Relaxed point defects in Hf2Te3 (R-3)

Each is one defect in a periodic cell, named by the atoms that it adds and removes. Nearby atoms may have rearranged, and its site needn't be the most stable one. Unless it was free, the lattice is the bulk crystal's, which may come from another functional.

One interstitial Cu atom (CuHf28Te42), relaxed in r2SCAN+rVV10 with the lattice free:
71
Lattice="6.9581 8.0452 6.5587 10.4744 -2.0337 -6.5703 -3.5054 10.0862 -6.5672" pbc="T T T"
Hf 6.868 8.308 -9.951
Te 5.822 6.086 -8.265
Te 2.25 8.006 -8.163
Te 9.237 7.961 -8.224
Te 9.405 3.992 -8.059
Te 9.238 12.18 -8.125
Te 5.889 10.142 -8.032
Hf 6.95 4.036 -6.608
Hf 10.431 10.045 -6.603
Hf 3.438 10.079 -6.566
Te 1.403 6.111 -5.169
Te 11.684 0.132 -5.088
Te 8.169 1.936 -5.051
Te 8.184 6.103 -5.052
Te 11.628 7.927 -5.052
Te 4.694 7.976 -5.053
Te 11.468 16.162 -5.062
Te 4.557 4.035 -5.013
Te 11.524 4.022 -5.022
Te 1.026 10.064 -4.987
Te 8.032 10.092 -5.011
Te 11.685 12.124 -5.01
Te 4.661 12.181 -5.036
Te 8.131 14.018 -5.049
Te -2.452 8.179 -4.917
Hf -0.113 4.18 -3.478
Hf 6.986 4.013 -3.416
Hf 13.937 4.003 -3.422
Hf 0.003 7.875 -3.357
Hf 10.475 10.011 -3.442
Hf 3.489 10.071 -3.427
Hf 6.885 16.078 -3.409
Hf 3.494 2.013 -3.295
Hf 10.442 1.979 -3.3
Hf 6.972 8.023 -3.32
Hf 13.92 8.125 -3.296
Hf 14.074 11.866 -3.253
Hf 3.486 14.118 -3.287
Hf 10.408 14.125 -3.322
Hf 7.05 0.017 -3.169
Hf 10.422 6.013 -3.189
Hf 3.482 6.075 -3.172
Hf -0.069 12.141 -3.197
Hf 6.905 12.147 -3.185
Te 2.403 -0.011 -1.565
Te 5.774 2.104 -1.561
Te 9.228 3.94 -1.56
Te 2.226 3.98 -1.622
Te 5.893 6.026 -1.572
Te 12.855 6.022 -1.606
Te 2.25 8.147 -1.58
Te 9.241 8.132 -1.573
Te 16.235 8.16 -1.631
Te 5.749 9.972 -1.615
Te 2.365 12.076 -1.606
Te 9.391 12.055 -1.641
Te 2.226 16.055 -1.564
Te 12.699 9.967 -1.54
Te 5.725 14.199 -1.509
Hf 17.394 6.083 -0.053
Hf 6.995 12.029 -0.065
Hf 3.463 6.047 -0.019
Hf 10.446 6.038 -0.02
Te 4.452 11.901 1.33
Cu 5.764 14.131 1.302
Te 4.678 3.951 1.534
Te 8.013 6.041 1.516
Te 4.671 8.127 1.554
Te 11.668 8.097 1.576
Te 8.14 9.995 1.579
Hf 6.949 8.027 3.373
